Relaxed surfaces of Nb2AlC (P63/mmc)

Miller indices refer to the conventional cell with roughly a = 3.1 Å, c = 13.9 Å. A slab's termination, or an adsorbate's site, needn't be the most stable one. Unless it was free, the lattice is the bulk crystal's, which may come from another functional.

A (10-10) slab (8 Al, 8 C and 16 Nb atoms), relaxed in r2SCAN:
32
Lattice="3.1036 0 0 0 13.9544 0 0 0 26.427" pbc="T T F"
Al 1.552 3.489 7.679
Nb 0 1.239 8.478
Nb 0 5.738 8.478
C 1.552 7.102 9.071
C 1.552 13.829 9.071
Nb 0 8.203 10.087
Nb 0 12.729 10.087
Al 0 3.489 10.191
Nb 1.552 1.221 10.971
Nb 1.552 5.757 10.971
Al 1.552 10.466 11
C 0 7.02 11.866
C 0 13.911 11.866
Al 1.552 3.489 12.752
Nb 1.552 8.226 12.811
Nb 1.552 12.706 12.811
Nb 0 1.249 13.616
Nb 0 5.729 13.616
Al 0 10.466 13.675
C 1.552 0.043 14.561
C 1.552 6.934 14.561
Al 0 3.489 15.427
Nb 0 8.198 15.456
Nb 0 12.734 15.456
Al 1.552 10.466 16.236
Nb 1.552 1.226 16.34
Nb 1.552 5.752 16.34
C 0 0.125 17.356
C 0 6.852 17.356
Nb 1.552 8.216 17.949
Nb 1.552 12.716 17.949
Al 0 10.466 18.748

A (0001) slab (2 Al, 2 C and 4 Nb atoms), relaxed in r2SCAN with the first 3 atoms held:
8
Lattice="3.1036 0 0 -1.5518 2.6878 0 0 0 26.4937" pbc="T T F"
Al 1.552 0.896 12.127
Nb 0 1.792 14.367
C 0 0 15.615
Nb 1.552 0.896 7.431
C 0 0 8.606
Nb 0 1.792 9.867
Nb 1.552 0.896 16.86
Al 0 1.792 19.074

A (10-11) slab (8 Al, 8 C and 16 Nb atoms), relaxed in r2SCAN with the first 13 atoms held:
32
Lattice="3.1036 0 0 1.5518 14.2108 0 0 0 26.2329" pbc="T T F"
C 3.104 5.835 11.145
Al 1.552 2.239 11.365
Nb 1.552 14.081 11.821
Nb 1.552 6.89 12.261
C 3.104 12.686 12.465
Nb 3.104 4.27 12.669
Nb 1.552 11.291 13.108
Al 3.104 8.921 13.564
C 1.552 5.326 13.784
Al 3.104 1.731 14.004
Nb 3.104 13.572 14.46
Nb 3.104 6.382 14.9
C 1.552 12.177 15.104
Nb 3.104 5.264 7.618
C 1.552 6.443 8.399
Al 3.104 2.638 8.852
Nb 1.552 0.32 9.323
Nb 3.104 7.335 9.614
C 1.552 13.102 9.693
Nb 1.552 4.772 10.022
Nb 3.104 11.84 10.49
Al 1.552 9.425 10.915
Nb 1.552 3.821 15.399
Nb 3.104 10.795 15.739
Al 1.552 8.442 16.123
Al 1.552 1.205 16.553
C 3.104 4.768 16.555
Nb 1.552 13.011 17.092
Nb 1.552 5.961 17.401
C 3.104 11.753 17.881
Nb 1.552 10.313 18.22
Al 3.104 7.98 18.639

A (20-21) slab (16 Al, 16 C and 32 Nb atoms), relaxed in r2SCAN with the first 28 atoms held:
64
Lattice="3.1036 0 0 1.5518 28.0378 0 0 0 27.2733" pbc="T T F"
Nb 1.552 19.164 11.403
Al 1.552 2.871 11.634
C 3.104 13.375 11.746
Al 1.552 23.878 11.857
Nb 1.552 7.586 12.088
Nb 3.104 0.555 12.311
C 3.104 20.32 12.415
Nb 1.552 12.047 12.518
Nb 3.104 5.016 12.741
Al 1.552 16.761 12.972
C 3.104 27.265 13.083
Al 3.104 9.73 13.195
Nb 1.552 21.476 13.426
Nb 3.104 14.445 13.649
C 1.552 6.172 13.752
Nb 1.552 25.937 13.856
Nb 3.104 18.906 14.078
Al 3.104 2.614 14.31
C 1.552 13.117 14.421
Al 3.104 23.621 14.533
Nb 3.104 7.328 14.764
Nb 1.552 0.297 14.987
C 1.552 20.062 15.09
Nb 3.104 11.789 15.193
Nb 1.552 4.758 15.416
Al 3.104 16.504 15.647
C 1.552 27.007 15.759
Al 1.552 9.473 15.87
Nb 3.104 5.537 7.628
Al 1.552 17.25 7.873
C 1.552 6.785 8.29
Nb 3.104 14.952 8.479
C 1.552 13.545 8.949
Nb 3.104 19.391 8.905
Al 3.104 3.04 9.101
Nb 3.104 7.788 9.413
C 1.552 20.683 9.634
Nb 1.552 0.772 9.779
Nb 3.104 12.352 9.849
Nb 1.552 5.274 10.067
C 1.552 27.422 10.28
Al 3.104 17.006 10.393
Al 1.552 9.992 10.507
Nb 3.104 21.681 10.748
Nb 1.552 14.693 10.98
C 3.104 6.445 11.085
Nb 3.104 26.243 11.195
Nb 3.104 21.211 16.092
Nb 1.552 14.133 16.319
C 3.104 5.811 16.511
Nb 3.104 25.688 16.522
Nb 1.552 18.697 16.755
Al 1.552 2.318 16.907
Al 1.552 23.376 17.109
C 3.104 12.943 17.226
Nb 1.552 7.062 17.274
Nb 1.552 11.543 17.71
Nb 1.552 28.019 17.664
C 3.104 19.696 17.866
Al 3.104 9.222 18.332
Nb 1.552 20.989 18.594
C 3.104 26.837 18.564
Nb 1.552 25.43 19.031
Al 3.104 23.128 19.628
